Relaxed structures from a DFT study of a Ga dangling bond (backed by three N) near the interface of Al2SiO5 on GaN(0001)

They can include metastable forms and reference structures, such as a clean host or a free molecule. Learned potentials proposed many of the starting structures, and made any amorphous part.

A reaction's end (Al30FGa75H4N75O76Si15, net moment 1 μB), relaxed in r2SCAN under constraints:
276
Lattice="11.4785 0 0 -0.4415 11.47 0 0.5053 -0.5656 23.5528" pbc="T T T"
N 3.579 0.93 0.018
N 7.228 8.611 0.04
N 0.987 10.139 0.035
N 0.458 1.673 0.058
N 2.685 3.971 0.071
N 8.062 5.56 0.07
N 10.271 7.854 0.05
N 9.374 10.878 0.069
Ga 8.45 0.729 0.499
Ga 5.377 1.5 0.485
Ga 3.624 7.541 0.527
Ga 10.679 3.016 0.644
Ga 7.558 3.743 0.551
Ga 4.495 4.523 0.573
Ga 1.404 5.303 0.613
Ga 9.867 6.01 0.598
Ga 6.683 6.832 0.62
Ga 0.576 8.334 0.647
Ga 5.838 9.839 0.556
Ga 2.811 10.562 0.585
Ga 2.236 2.2 0.68
Ga 8.929 9.088 0.717
Ga -0.338 11.386 0.712
N 8.463 0.696 2.477
N 5.39 1.455 2.466
N 7.588 3.75 2.513
N 4.502 4.507 2.543
N 3.608 7.569 2.523
N 5.839 9.889 2.52
N 2.751 10.626 2.546
N 2.286 2.202 2.604
N 10.682 2.991 2.588
N 1.419 5.303 2.568
N 9.818 6.047 2.559
N 6.713 6.818 2.575
N 0.553 8.339 2.581
N 8.939 9.108 2.633
N -0.353 11.387 2.629
Ga 6.707 0.196 3.161
Ga 3.639 0.935 3.185
Ga 0.523 1.711 3.24
Ga 8.903 2.477 3.167
Ga 5.823 3.236 3.157
Ga 2.742 4.007 3.186
Ga 11.136 4.777 3.206
Ga 8.037 5.535 3.174
Ga 4.937 6.296 3.165
Ga 1.877 7.068 3.223
Ga 10.266 7.823 3.224
Ga 7.147 8.601 3.197
Ga 4.073 9.347 3.168
Ga 0.998 10.122 3.225
Ga 9.343 10.906 3.218
N 6.714 0.193 5.126
N 3.627 0.944 5.146
N 8.919 2.475 5.126
N 5.827 3.24 5.118
N 2.738 4.001 5.148
N 8.04 5.535 5.135
N 4.941 6.3 5.128
N 4.069 9.358 5.135
N 0.535 1.709 5.187
N 11.141 4.771 5.155
N 1.865 7.072 5.173
N 10.261 7.839 5.178
N 7.151 8.602 5.154
N 0.985 10.131 5.177
N 9.358 10.901 5.168
Ga 11.57 -0.075 5.811
Ga 8.476 0.704 5.783
Ga 5.387 1.465 5.771
Ga 2.308 2.221 5.804
Ga 10.683 2.989 5.779
Ga 7.591 3.746 5.758
Ga 4.505 4.52 5.765
Ga 1.428 5.282 5.789
Ga 9.81 6.042 5.764
Ga 6.702 6.809 5.76
Ga 3.639 7.577 5.788
Ga 0.553 8.351 5.813
Ga 8.915 9.112 5.784
Ga 5.825 9.878 5.778
Ga 2.756 10.632 5.801
N 8.492 0.705 7.743
N 5.379 1.472 7.726
N 10.693 2.992 7.736
N 7.593 3.745 7.717
N 4.498 4.524 7.725
N 1.434 5.29 7.747
N 9.821 6.041 7.715
N 6.696 6.81 7.722
N 3.64 7.574 7.745
N 5.824 9.88 7.741
N 11.563 -0.074 7.783
N 2.303 2.219 7.782
N 0.559 8.37 7.783
N 8.915 9.113 7.758
N 2.751 10.63 7.771
Ga 6.713 0.208 8.339
Ga 8.039 5.542 8.303
Ga 10.258 7.825 8.316
Ga 3.637 0.935 8.404
Ga 0.521 1.716 8.39
Ga 8.933 2.492 8.369
Ga 5.816 3.259 8.355
Ga 2.752 4.017 8.394
Ga 11.151 4.77 8.352
Ga 4.938 6.289 8.401
Ga 1.888 7.069 8.379
Ga 7.133 8.588 8.352
Ga 4.068 9.342 8.412
Ga 0.993 10.167 8.434
Ga 9.352 10.898 8.398
N 8.058 5.555 10.235
N 6.714 0.232 10.27
N 8.951 2.506 10.338
N 5.809 3.275 10.31
N 11.169 4.773 10.312
N 1.883 7.084 10.348
N 10.271 7.822 10.281
N 7.134 8.571 10.341
N 3.637 0.922 10.39
N 0.502 1.707 10.363
N 2.74 4.026 10.378
N 4.931 6.268 10.372
N 4.082 9.311 10.368
N 9.319 10.88 10.429
N 0.989 10.2 10.462
Ga 9.811 6.029 10.846
Ga 0.568 8.372 10.802
Ga 8.9 9.053 10.812
Ga 5.403 1.479 10.921
Ga 2.286 2.22 10.886
Ga 7.591 3.799 10.85
Ga 6.706 6.767 10.918
Ga 5.835 9.908 10.917
Ga 8.432 0.74 10.963
Ga 10.702 3.021 10.984
Ga 1.429 5.317 10.97
Ga 11.506 -0.041 11.067
Ga 4.5 4.511 11.059
Ga 3.646 7.548 11.102
Ga 2.824 10.597 11.101
O 6.018 10.352 12.633
O 7.543 3.831 12.703
O 9.785 5.655 12.69
O 6.843 6.405 12.703
H 10.678 8.214 12.716
F 9.253 8.327 12.747
O 0.202 8.4 12.717
O 8.34 1.105 12.833
O 5.45 1.791 12.791
O 2.235 2.105 12.752
O 11.094 0.383 12.931
O 11.126 3.173 12.897
O 1.185 5.51 12.882
O 3.519 7.135 12.879
O 3.231 10.252 12.875
O 4.184 4.153 12.951
Al 7.094 2.261 13.406
Al 0.627 1.792 13.534
Al 11.134 4.847 13.5
Al 8.193 5.395 13.524
Al 3.861 2.16 13.599
Al 9.5 0.236 13.886
Al 2.337 6.441 13.888
O 8.219 10.099 13.98
Si 6.515 10.07 14.104
Al 6.374 7.003 14.327
Si 0.555 8.728 14.314
O 1.264 10.147 14.434
Si 2.848 10.691 14.364
Si 4.382 4.632 14.509
O 3.44 0.785 14.571
O 6.018 8.632 14.623
O 8.116 6.929 14.697
O 8.835 4.409 14.847
Al 8.864 8.533 14.787
O 5.623 5.529 14.883
O 1.43 7.525 14.956
O 10.64 8.331 15.02
O 7.09 2.406 15.075
O 4.14 3.126 15.149
O 6.521 -0.296 15.168
O 0.828 1.735 15.205
O 3.049 5.383 15.157
O 11.203 5.313 15.254
O 9.745 0.798 15.464
O 3.537 10.212 15.828
Si 9.793 4.773 16.025
O 8.582 9.25 16.33
Al 11.452 6.891 16.378
Al 1.071 0.838 16.6
Si 6.686 2.432 16.58
Al 5.65 -0.389 16.653
Al 3.662 2.395 16.81
O 5.328 1.502 16.858
O 10.141 3.408 16.88
O 9.673 6.139 16.939
O 0.742 10.579 16.887
Al 9.51 1.381 17.023
O 1.784 3.517 17.037
Al 2.764 5.059 17.016
O 6.624 3.89 17.214
O 2.711 0.968 17.294
O 1.418 6.231 17.314
Al 2.676 10.629 17.383
O 7.789 1.603 17.519
O 11.203 8.138 17.601
O 4.036 3.9 17.747
O 3.844 6.612 17.709
O 6.672 6.775 17.715
O 6.542 10.14 17.741
Al 0.241 3.27 17.755
Si 8.155 9.7 17.767
O 11.315 1.415 17.898
Si 0.407 9.469 18.053
O 9.394 -0.289 18.19
Al 8.4 6.73 18.205
O 2.046 9.102 18.23
O 4.23 10.805 18.194
Al 2.329 7.338 18.413
Si 5.288 6.905 18.522
Al 5.59 4.101 18.596
O 8.445 8.445 18.758
O 11.317 4.119 19.221
O 8.799 5.301 19.247
Al 5.458 10.066 19.209
Al 10.725 0.186 19.267
O 4.971 8.317 19.265
O 11.278 10.279 19.268
Al 7.542 1.729 19.386
O 9.171 2.538 19.412
O 5.37 5.593 19.549
O 6.201 2.817 19.625
Si 9.735 4.09 19.667
O 7.105 0.076 19.951
O 2.043 6.948 20.021
O 10.663 0.916 20.921
O 5.343 10.032 21.069
O 1.76 -0.358 21.317
O 7.663 1.984 21.329
O 1.407 2.567 21.287
O 10.074 3.82 21.297
O 2.314 4.729 21.287
O 9.376 7.306 21.28
O 6.344 7.498 21.338
O 2.912 9.033 21.347
O 8.034 9.846 21.327
O 4.602 2.625 21.396
O 0.222 8.657 21.441
Si 6.233 2.941 21.511
Al 0.442 4.237 21.532
O 6.691 4.484 21.484
Al 5.656 5.878 21.504
O 0.265 6.03 21.456
Si 2.406 6.359 21.473
O 4.038 6.685 21.481
Al 4.597 8.443 21.518
Si 6.753 10.8 21.47
Al 9.424 2.145 21.57
Al 7.92 8.134 21.698
Al 0.826 0.996 21.759
Al 3.038 3.211 21.779
Si 10.861 7.323 21.845
Si 1.513 9.597 21.814
H 4.03 0.363 22.55
H 8.527 5.003 22.603
H 9.883 10.235 22.603
N 7.174 -0.336 23.239
N 9.454 1.939 23.446
N 6.305 2.698 23.405
N 2.303 6.528 23.352
N 11.68 4.174 23.489
N 5.462 5.722 23.517
N 4.621 8.744 23.481

A reaction's end (Al30FGa75H4N75O76Si15, net moment 1 μB), relaxed in r2SCAN:
276
Lattice="11.4785 0 0 -0.4415 11.47 0 0.5053 -0.5656 23.5528" pbc="T T T"
N 3.583 0.923 0.02
N 0.459 1.663 0.045
N 7.234 8.603 0.043
N 0.992 10.135 0.029
N 2.687 3.963 0.075
N 8.068 5.553 0.069
N 10.277 7.846 0.052
N 9.378 10.87 0.069
Ga 8.455 0.724 0.487
Ga 5.382 1.491 0.484
Ga 7.565 3.732 0.535
Ga 3.634 7.536 0.522
Ga 10.678 3.004 0.632
Ga 4.5 4.515 0.571
Ga 1.41 5.296 0.618
Ga 9.87 6.005 0.6
Ga 6.688 6.824 0.618
Ga 0.58 8.331 0.644
Ga 5.844 9.834 0.552
Ga 2.816 10.553 0.578
Ga 2.236 2.191 0.675
Ga 8.934 9.08 0.716
Ga -0.334 11.379 0.705
N 8.469 0.691 2.472
N 5.395 1.447 2.468
N 7.595 3.744 2.505
N 4.505 4.502 2.544
N 3.613 7.564 2.523
N 5.845 9.883 2.521
N 2.755 10.62 2.544
N 2.288 2.195 2.602
N 10.686 2.983 2.582
N 1.423 5.299 2.572
N 9.822 6.043 2.561
N 6.719 6.813 2.576
N 0.558 8.335 2.58
N 8.945 9.102 2.633
N -0.348 11.381 2.625
Ga 5.83 3.233 3.15
Ga 6.713 0.19 3.159
Ga 3.642 0.928 3.182
Ga 0.525 1.704 3.238
Ga 8.907 2.472 3.163
Ga 2.746 4 3.183
Ga 11.139 4.771 3.203
Ga 8.043 5.529 3.172
Ga 4.942 6.292 3.162
Ga 1.882 7.065 3.222
Ga 10.272 7.819 3.224
Ga 7.153 8.596 3.197
Ga 4.077 9.343 3.166
Ga 1.002 10.118 3.225
Ga 9.348 10.9 3.216
N 6.72 0.19 5.124
N 3.63 0.939 5.143
N 8.923 2.472 5.122
N 5.833 3.24 5.112
N 2.741 3.997 5.144
N 8.047 5.534 5.134
N 4.945 6.298 5.125
N 4.071 9.358 5.133
N 0.537 1.702 5.186
N 11.142 4.768 5.152
N 1.867 7.07 5.171
N 10.267 7.837 5.176
N 7.157 8.601 5.154
N 0.988 10.128 5.176
N 9.364 10.896 5.166
Ga 11.574 -0.082 5.82
Ga 8.484 0.699 5.782
Ga 5.391 1.465 5.764
Ga 2.311 2.218 5.799
Ga 10.687 2.986 5.777
Ga 7.596 3.746 5.757
Ga 4.508 4.518 5.762
Ga 1.431 5.279 5.787
Ga 9.816 6.044 5.771
Ga 6.706 6.807 5.761
Ga 3.642 7.575 5.787
Ga 0.556 8.349 5.819
Ga 8.923 9.106 5.792
Ga 5.828 9.874 5.778
Ga 2.756 10.627 5.807
N 8.502 0.701 7.735
N 5.382 1.477 7.711
N 10.698 2.99 7.728
N 7.601 3.748 7.713
N 4.501 4.524 7.716
N 1.434 5.287 7.737
N 9.831 6.051 7.717
N 6.701 6.809 7.717
N 3.642 7.574 7.735
N 5.824 9.88 7.736
N 11.567 -0.085 7.79
N 2.307 2.216 7.77
N 0.567 8.369 7.776
N 8.926 9.104 7.759
N 2.748 10.627 7.773
Ga 6.716 0.213 8.326
Ga 8.051 5.548 8.31
Ga 3.643 0.935 8.398
Ga 0.526 1.712 8.382
Ga 8.937 2.491 8.365
Ga 5.821 3.263 8.354
Ga 2.752 4.018 8.387
Ga 11.152 4.771 8.356
Ga 4.94 6.292 8.398
Ga 1.889 7.068 8.388
Ga 10.279 7.83 8.356
Ga 7.141 8.589 8.356
Ga 4.066 9.339 8.417
Ga 9.351 10.885 8.413
Ga 0.994 10.15 8.464
N 6.716 0.248 10.242
N 8.074 5.57 10.237
N 0.508 1.708 10.344
N 8.952 2.507 10.322
N 5.814 3.285 10.3
N 11.164 4.773 10.306
N 1.889 7.071 10.323
N 10.306 7.832 10.31
N 7.131 8.582 10.319
N 3.644 0.93 10.367
N 2.739 4.022 10.358
N 4.932 6.277 10.357
N 4.068 9.311 10.369
N 9.312 10.867 10.426
N 0.985 10.186 10.479
Ga 7.599 3.81 10.85
Ga 5.409 1.484 10.927
Ga 2.294 2.219 10.879
Ga 9.828 6.051 10.88
Ga 6.709 6.78 10.91
Ga 8.904 9.031 10.886
Ga 5.83 9.916 10.892
Ga 11.505 -0.043 11.044
Ga 8.431 0.74 10.96
Ga 10.703 3.018 10.974
Ga 4.5 4.524 11.046
Ga 1.428 5.315 10.964
Ga 0.588 8.344 10.952
Ga 3.634 7.539 11.115
Ga 2.823 10.611 11.108
F 8.974 8.304 12.585
O 5.968 10.468 12.575
O 2.256 2.089 12.74
O 7.568 3.841 12.695
O 9.789 5.637 12.709
O 6.798 6.37 12.684
O 8.372 1.135 12.812
O 5.463 1.847 12.78
O 0.935 8.219 12.766
O 11.112 0.39 12.88
O 11.125 3.147 12.871
O 4.152 4.185 12.914
O 1.164 5.48 12.86
O 3.539 7.098 12.892
O 3.324 10.454 12.867
Al 7.117 2.277 13.404
Al 0.642 1.777 13.512
Al 11.141 4.809 13.5
Al 8.181 5.424 13.521
Al 3.883 2.265 13.596
Al 2.117 6.692 13.793
Al 9.529 0.207 13.853
O 8.122 10.164 13.894
Si 6.449 10.133 14.042
Si 0.56 8.908 14.188
Al 6.331 7.047 14.28
Si 4.244 4.791 14.45
O 1.385 10.263 14.439
Si 2.924 10.822 14.37
O 5.948 8.68 14.504
O 10.514 9.185 14.457
O 3.524 0.916 14.645
O 8.095 6.994 14.636
Al 8.844 8.643 14.619
O 8.78 4.448 14.868
O 5.514 5.632 14.874
H 10.223 7.175 14.941
O 6.484 -0.261 15.143
O 7.098 2.419 15.073
O 4.071 3.275 15.133
O 2.906 5.528 15.093
O 1.121 7.595 15.079
O 0.821 1.718 15.182
O 11.234 5.152 15.285
O 9.738 0.787 15.425
O 3.583 10.28 15.834
Si 9.782 4.698 16.032
O 8.544 9.207 16.241
Al 11.531 6.761 16.421
Al 5.628 -0.375 16.636
Al 1.073 0.818 16.572
Si 6.677 2.442 16.573
Al 3.636 2.396 16.736
O 5.312 1.526 16.837
O 10.095 3.317 16.872
O 0.765 10.571 16.87
Al 9.494 1.346 16.987
O 1.757 3.505 16.987
Al 2.751 5.041 16.962
O 9.709 6.044 16.974
O 6.618 3.892 17.226
O 2.701 0.971 17.291
O 1.437 6.19 17.401
O 11.135 8.153 17.409
Al 2.67 10.63 17.385
O 7.779 1.599 17.515
Al 11.706 3.222 17.725
O 4.003 3.889 17.733
O 3.873 6.611 17.692
O 6.69 6.76 17.717
Si 8.152 9.669 17.684
O 6.535 10.122 17.703
O 11.318 1.374 17.885
Si 0.388 9.421 17.968
O 9.395 -0.317 18.125
Al 8.419 6.711 18.187
O 2.025 9.052 18.184
O 4.226 10.804 18.207
Al 2.387 7.319 18.436
Si 5.307 6.891 18.514
Al 5.553 4.08 18.586
O 8.469 8.438 18.699
Al 10.728 0.121 19.225
O 11.297 4.099 19.172
Al 5.473 10.056 19.188
O 11.25 10.188 19.215
O 8.796 5.305 19.274
O 4.981 8.302 19.27
Al 7.524 1.719 19.369
O 9.143 2.537 19.459
O 5.368 5.579 19.547
O 6.182 2.804 19.629
Si 9.736 4.088 19.665
O 7.125 0.054 19.928
O 2.057 6.958 20.045
O 10.662 0.882 20.882
O 5.357 10.027 21.061
O 1.743 -0.372 21.294
O 7.638 1.944 21.338
O 1.399 2.563 21.294
O 10.098 3.809 21.293
O 2.32 4.721 21.297
O 9.382 7.305 21.282
O 6.355 7.487 21.338
O 2.928 9.044 21.349
O 8.045 9.841 21.331
O 4.595 2.596 21.41
O 0.232 8.643 21.445
Al 9.416 2.129 21.516
Si 6.225 2.919 21.504
O 6.687 4.462 21.49
Al 5.666 5.865 21.491
O 0.264 6.016 21.457
Si 2.42 6.349 21.485
O 4.05 6.679 21.493
Al 4.609 8.438 21.503
Si 6.764 10.797 21.459
Al 0.444 4.228 21.553
Al 0.813 0.983 21.738
Al 7.926 8.129 21.7
Al 3.035 3.197 21.781
Si 10.867 7.313 21.845
Si 1.518 9.59 21.803
H 4.038 0.359 22.552
H 8.538 5 22.601
H 9.886 10.225 22.602
N 7.178 -0.347 23.24
N 9.459 1.93 23.417
N 6.306 2.688 23.412
N 2.309 6.521 23.359
N 11.685 4.169 23.502
N 5.47 5.713 23.52
N 4.628 8.738 23.479

A reaction's end (Al30FGa75H3N75O76Si15), relaxed in r2SCAN:
275
Lattice="11.4785 0 0 -0.4415 11.47 0 0.5053 -0.5656 23.5528" pbc="T T T"
N 3.586 0.923 0.03
N 0.995 10.135 0.041
N 0.462 1.663 0.057
N 2.69 3.963 0.084
N 8.07 5.553 0.082
N 10.28 7.846 0.064
N 7.236 8.603 0.054
N 9.381 10.87 0.081
Ga 8.458 0.724 0.5
Ga 5.384 1.491 0.495
Ga 7.568 3.732 0.549
Ga 3.636 7.535 0.534
Ga 10.682 3.005 0.643
Ga 4.502 4.515 0.582
Ga 1.411 5.294 0.626
Ga 9.874 6.003 0.608
Ga 6.691 6.824 0.629
Ga 5.847 9.834 0.564
Ga 2.818 10.553 0.59
Ga 2.239 2.191 0.686
Ga 0.583 8.33 0.656
Ga 8.937 9.08 0.727
Ga -0.331 11.379 0.717
N 8.471 0.688 2.485
N 5.396 1.446 2.479
N 7.597 3.742 2.518
N 3.615 7.562 2.534
N 5.847 9.881 2.533
N 2.291 2.193 2.613
N 10.688 2.981 2.593
N 4.507 4.5 2.554
N 1.425 5.296 2.581
N 9.825 6.041 2.57
N 6.721 6.811 2.587
N 0.56 8.333 2.591
N 8.947 9.1 2.645
N 2.757 10.618 2.555
N -0.346 11.379 2.637
Ga 6.714 0.188 3.171
Ga 3.643 0.925 3.194
Ga 0.527 1.702 3.249
Ga 8.909 2.47 3.174
Ga 5.831 3.23 3.162
Ga 2.748 3.998 3.194
Ga 11.141 4.769 3.214
Ga 8.045 5.527 3.183
Ga 4.943 6.289 3.173
Ga 1.884 7.062 3.232
Ga 10.273 7.816 3.235
Ga 7.155 8.594 3.208
Ga 4.079 9.34 3.177
Ga 1.004 10.116 3.236
Ga 9.35 10.898 3.228
N 6.721 0.186 5.136
N 8.924 2.468 5.134
N 5.833 3.235 5.124
N 8.048 5.529 5.144
N 4.946 6.294 5.135
N 4.072 9.354 5.145
N 3.631 0.934 5.155
N 0.538 1.698 5.198
N 2.742 3.993 5.155
N 11.143 4.764 5.163
N 1.869 7.066 5.181
N 10.268 7.833 5.186
N 7.158 8.597 5.165
N 0.989 10.124 5.188
N 9.365 10.892 5.178
Ga 11.575 -0.086 5.832
Ga 8.484 0.695 5.794
Ga 5.391 1.461 5.777
Ga 2.312 2.213 5.811
Ga 10.688 2.982 5.788
Ga 7.597 3.742 5.768
Ga 4.509 4.514 5.773
Ga 1.432 5.275 5.798
Ga 9.818 6.039 5.781
Ga 6.707 6.802 5.771
Ga 3.643 7.57 5.799
Ga 0.558 8.345 5.83
Ga 8.924 9.102 5.803
Ga 5.828 9.87 5.79
Ga 2.757 10.623 5.819
N 8.501 0.695 7.748
N 5.381 1.47 7.725
N 10.698 2.984 7.739
N 7.601 3.742 7.723
N 4.502 4.518 7.728
N 1.436 5.281 7.747
N 9.831 6.045 7.727
N 6.702 6.803 7.726
N 3.644 7.568 7.747
N 5.824 9.874 7.747
N 11.567 -0.091 7.802
N 2.307 2.21 7.783
N 0.568 8.363 7.787
N 8.926 9.099 7.769
N 2.747 10.62 7.786
Ga 6.716 0.206 8.34
Ga 8.05 5.542 8.319
Ga 3.642 0.928 8.412
Ga 0.525 1.706 8.396
Ga 8.937 2.485 8.376
Ga 5.821 3.256 8.366
Ga 2.753 4.011 8.398
Ga 11.153 4.766 8.366
Ga 4.941 6.285 8.41
Ga 1.89 7.062 8.398
Ga 10.28 7.825 8.365
Ga 7.14 8.582 8.365
Ga 4.066 9.332 8.43
Ga 9.351 10.88 8.425
Ga 0.993 10.143 8.477
N 8.073 5.562 10.245
N 6.714 0.238 10.258
N 8.952 2.501 10.334
N 5.814 3.276 10.312
N 11.165 4.767 10.315
N 1.891 7.062 10.332
N 10.305 7.828 10.317
N 7.129 8.574 10.325
N 3.641 0.919 10.382
N 0.505 1.701 10.359
N 2.742 4.013 10.369
N 4.934 6.268 10.368
N 4.068 9.303 10.383
N 9.311 10.862 10.437
N 0.982 10.178 10.492
Ga 5.406 1.475 10.938
Ga 2.292 2.212 10.89
Ga 7.599 3.805 10.86
Ga 9.827 6.047 10.883
Ga 6.71 6.773 10.924
Ga 8.901 9.025 10.894
Ga 5.83 9.905 10.907
Ga 8.43 0.733 10.969
Ga 10.702 3.015 10.987
Ga 1.431 5.307 10.973
Ga 0.588 8.334 10.964
Ga 11.503 -0.051 11.06
Ga 4.501 4.516 11.061
Ga 3.635 7.529 11.128
Ga 2.819 10.598 11.123
F 8.957 8.306 12.59
O 5.984 10.436 12.596
O 7.565 3.834 12.705
O 9.791 5.637 12.708
O 6.805 6.363 12.697
O 8.363 1.128 12.822
O 5.458 1.827 12.794
O 2.249 2.083 12.75
O 0.939 8.195 12.772
O 11.109 0.379 12.904
O 11.12 3.147 12.887
O 4.159 4.167 12.928
O 1.178 5.456 12.869
O 3.553 7.078 12.903
O 3.307 10.42 12.884
Al 7.11 2.272 13.413
Al 0.637 1.776 13.526
Al 11.138 4.817 13.505
Al 8.192 5.415 13.531
Al 3.876 2.238 13.609
Al 2.144 6.651 13.81
Al 9.519 0.22 13.87
O 8.149 10.157 13.928
Si 6.47 10.118 14.065
Si 0.559 8.839 14.21
Al 6.353 7.025 14.302
Si 2.895 10.789 14.384
Si 4.265 4.762 14.466
O 5.986 8.662 14.537
O 1.356 10.217 14.459
O 3.494 0.886 14.646
O 10.521 8.939 14.557
O 8.112 6.959 14.659
Al 8.828 8.604 14.655
O 8.81 4.425 14.864
O 5.533 5.606 14.887
O 7.1 2.415 15.082
O 4.085 3.245 15.145
O 2.929 5.5 15.112
O 1.165 7.548 15.095
O 6.49 -0.272 15.156
O 0.822 1.729 15.197
O 11.218 5.242 15.274
O 9.74 0.805 15.439
O 3.575 10.27 15.848
Si 9.79 4.741 16.035
O 8.525 9.197 16.268
Al 0.089 6.768 16.439
Al 5.631 -0.38 16.647
Al 1.085 0.845 16.594
Si 6.689 2.443 16.583
Al 3.659 2.397 16.76
O 5.325 1.522 16.85
O 10.121 3.374 16.895
O 0.774 10.596 16.894
Al 9.506 1.352 17.006
O 1.76 3.516 17.011
Al 2.765 5.043 16.982
O 9.711 6.105 16.95
O 6.626 3.895 17.232
O 2.714 0.985 17.311
O 1.451 6.187 17.431
O 11.156 8.165 17.408
Al 2.673 10.639 17.399
O 7.792 1.608 17.527
O 4.017 3.893 17.746
O 3.883 6.615 17.703
O 6.699 6.773 17.725
Si 8.151 9.677 17.707
O 6.536 10.133 17.724
Al 11.713 3.246 17.756
O 11.316 1.393 17.9
Si 0.396 9.433 17.98
O 9.401 -0.309 18.138
Al 8.431 6.733 18.188
O 2.031 9.061 18.199
O 4.228 10.809 18.219
Si 5.317 6.899 18.524
Al 2.402 7.329 18.454
Al 5.568 4.087 18.597
O 8.473 8.451 18.727
Al 10.732 0.128 19.24
O 11.316 4.101 19.224
Al 5.472 10.062 19.204
O 11.249 10.191 19.227
O 8.817 5.316 19.261
O 4.982 8.308 19.281
Al 7.532 1.724 19.382
O 9.151 2.546 19.464
O 6.189 2.809 19.638
O 5.38 5.586 19.556
Si 9.738 4.096 19.68
O 7.13 0.061 19.945
O 2.063 6.967 20.06
O 10.664 0.889 20.896
O 5.361 10.029 21.075
O 1.744 -0.371 21.305
O 7.645 1.953 21.348
O 1.404 2.562 21.301
O 10.085 3.819 21.312
O 2.324 4.722 21.301
O 9.386 7.302 21.295
O 6.357 7.491 21.35
O 8.05 9.842 21.345
O 4.6 2.602 21.418
O 2.933 9.051 21.361
Al 9.42 2.135 21.535
Si 6.23 2.924 21.515
Al 0.445 4.228 21.542
O 6.693 4.467 21.5
Al 5.669 5.869 21.503
O 0.273 6.02 21.468
Si 2.421 6.349 21.496
O 4.052 6.68 21.504
Al 4.612 8.44 21.518
O 0.234 8.645 21.456
Si 6.769 10.798 21.473
Al 7.93 8.13 21.71
Al 0.816 0.985 21.751
Al 3.039 3.199 21.79
Si 1.521 9.592 21.815
Si 10.871 7.314 21.857
H 4.041 0.358 22.562
H 8.538 4.999 22.614
H 9.889 10.225 22.614
N 7.182 -0.346 23.252
N 9.461 1.93 23.432
N 6.309 2.689 23.422
N 2.313 6.52 23.37
N 11.688 4.168 23.504
N 5.472 5.713 23.531
N 4.631 8.738 23.492
